Relaxed structures: Ru(0001) on Sr-ended SrSnO3(010) (orthorhombic perovskite structure)

The metal film is strained to fit the substrate, and the learned potential PET-MAD placed it. DFT then relaxed the substrate's upper half and the film's two nearest planes, with the rest of the film rigid.

The substrate's slab alone (72 O, 24 Sn and 24 Sr atoms), relaxed in r2SCAN+rVV10:
120
Lattice="5.7032 5.7132 0 -11.4064 5.7132 0 0 0 34.1951" pbc="T T F"
O -4.503 4.08 5.502
O 1.2 4.08 5.502
O -9.755 6.936 5.5
O -4.052 6.936 5.5
O 1.652 6.936 5.5
O -4.503 9.793 5.502
Sn -2.902 2.876 5.772
Sn 2.801 2.876 5.772
Sn -11.355 5.733 5.772
Sn -5.652 5.733 5.772
Sn 0.051 5.733 5.772
Sn -2.902 8.59 5.772
O -1.3 1.556 5.961
O -7.255 4.413 5.962
O -1.552 4.413 5.962
O 4.151 4.413 5.962
O -7.003 7.27 5.961
O -1.299 7.27 5.961
Sr -5.745 2.99 7.699
Sr -0.042 2.99 7.699
Sr -8.513 5.846 7.699
Sr -2.81 5.846 7.699
Sr 2.893 5.846 7.699
Sr -5.745 8.704 7.699
O -3.213 2.801 7.757
O 2.49 2.801 7.757
O -11.046 5.659 7.757
O -5.343 5.659 7.757
O 0.36 5.659 7.757
O -3.213 8.514 7.757
O -1.24 1.611 9.466
O -7.317 4.468 9.465
O -1.613 4.468 9.465
O 4.09 4.468 9.465
O -6.943 7.324 9.466
O -1.24 7.324 9.466
Sn -2.848 2.853 9.778
Sn -5.708 5.709 9.778
Sn -0.005 5.71 9.778
Sn 5.698 5.71 9.778
Sn -8.551 8.566 9.778
Sn -2.848 8.566 9.778
O -4.469 4.093 10.038
O 1.234 4.093 10.038
O -9.791 6.95 10.038
O -4.087 6.95 10.038
O 1.616 6.95 10.038
O -4.469 9.806 10.038
Sr 0.031 2.703 11.784
O -2.467 2.931 11.784
Sr -8.586 5.56 11.784
Sr -2.883 5.56 11.784
Sr 2.82 5.56 11.784
O -6.088 5.788 11.784
O -0.384 5.788 11.784
O 5.319 5.788 11.784
Sr -5.672 8.416 11.784
Sr 0.031 8.416 11.784
O -8.171 8.644 11.784
O -2.467 8.644 11.784
O -4.465 4.099 13.518
O 1.238 4.099 13.518
O -9.793 6.955 13.518
O -4.09 6.955 13.518
O 1.613 6.955 13.518
O -4.465 9.812 13.518
Sn -0.002 0.001 13.804
Sn -2.85 2.857 13.804
Sn 2.853 2.857 13.804
Sn -5.705 5.714 13.804
Sn -0.002 5.714 13.804
Sn -2.85 8.57 13.804
O -1.236 1.617 14.075
O -7.319 4.473 14.075
O -1.616 4.473 14.075
O 4.087 4.473 14.075
O -6.939 7.33 14.075
O -1.236 7.33 14.075
O -3.214 2.777 15.823
O 2.489 2.777 15.823
Sr -5.727 3.015 15.803
Sr -0.024 3.015 15.803
O -11.045 5.634 15.823
O -5.341 5.634 15.823
O 0.362 5.634 15.823
Sr -8.532 5.871 15.803
Sr -2.828 5.871 15.803
Sr 2.875 5.871 15.803
O -3.214 8.491 15.823
Sr -5.727 8.728 15.803
O -1.182 1.662 17.58
O -7.374 4.518 17.58
O -1.67 4.518 17.58
O 4.033 4.518 17.58
O -6.885 7.375 17.58
O -1.182 7.375 17.58
Sn -2.861 2.842 17.861
Sn -5.694 5.699 17.861
Sn 0.009 5.698 17.861
Sn -8.564 8.555 17.861
Sn -2.861 8.555 17.861
Sn -5.694 11.412 17.861
O -4.538 4.017 18.068
O 1.165 4.017 18.068
O -9.721 6.873 18.068
O -4.018 6.873 18.068
O 1.686 6.873 18.068
O -4.538 9.73 18.068
Sr -0.09 2.662 19.707
Sr -8.466 5.519 19.707
Sr -2.763 5.519 19.707
Sr 2.941 5.519 19.707
Sr -5.793 8.375 19.707
Sr -0.09 8.375 19.707
O -2.557 2.951 19.871
O -5.998 5.807 19.871
O -0.295 5.808 19.871
O 5.408 5.807 19.871
O -8.261 8.664 19.871
O -2.557 8.664 19.871

The strained film alone (60 Ru atoms), relaxed in r2SCAN+rVV10:
60
Lattice="5.7032 5.7132 0 -11.4064 5.7132 0 0 0 34.1951" pbc="T T F"
Ru -0.137 1.966 22.273
Ru -2.798 2.728 22.273
Ru -5.46 3.49 22.273
Ru 1.764 3.871 22.273
Ru -8.121 4.252 22.273
Ru -0.897 4.633 22.273
Ru -3.559 5.394 22.273
Ru 3.665 5.775 22.273
Ru -6.22 6.156 22.273
Ru 1.004 6.537 22.273
Ru -8.882 6.918 22.273
Ru -1.658 7.299 22.273
Ru -4.319 8.061 22.273
Ru -6.981 8.822 22.273
Ru -5.08 10.727 22.273
Ru -0.498 0.426 24.303
Ru 1.403 2.331 24.303
Ru -1.259 3.092 24.303
Ru -3.92 3.854 24.303
Ru 3.304 4.235 24.303
Ru -6.582 4.616 24.303
Ru 0.642 4.997 24.303
Ru -9.243 5.378 24.303
Ru -2.019 5.758 24.303
Ru -4.681 6.52 24.303
Ru 2.544 6.901 24.303
Ru -7.342 7.282 24.303
Ru -0.118 7.663 24.303
Ru -2.78 8.425 24.303
Ru -5.441 9.186 24.303
Ru -0.13 1.966 26.402
Ru -2.791 2.727 26.402
Ru -5.453 3.489 26.402
Ru 1.771 3.87 26.402
Ru -8.114 4.251 26.402
Ru -0.89 4.632 26.402
Ru -3.551 5.393 26.402
Ru 3.672 5.774 26.402
Ru -6.213 6.155 26.402
Ru 1.011 6.536 26.402
Ru -8.874 6.917 26.402
Ru -1.65 7.298 26.402
Ru -4.312 8.06 26.402
Ru -6.974 8.821 26.402
Ru -5.072 10.726 26.402
Ru -0.51 0.442 28.53
Ru 1.391 2.346 28.53
Ru -1.27 3.108 28.53
Ru -3.932 3.87 28.53
Ru 3.292 4.251 28.53
Ru -6.593 4.632 28.53
Ru 0.631 5.013 28.53
Ru -9.255 5.393 28.53
Ru -2.031 5.774 28.53
Ru -4.692 6.536 28.53
Ru 2.532 6.917 28.53
Ru -7.354 7.298 28.53
Ru -0.13 7.679 28.53
Ru -2.791 8.441 28.53
Ru -5.453 9.202 28.53
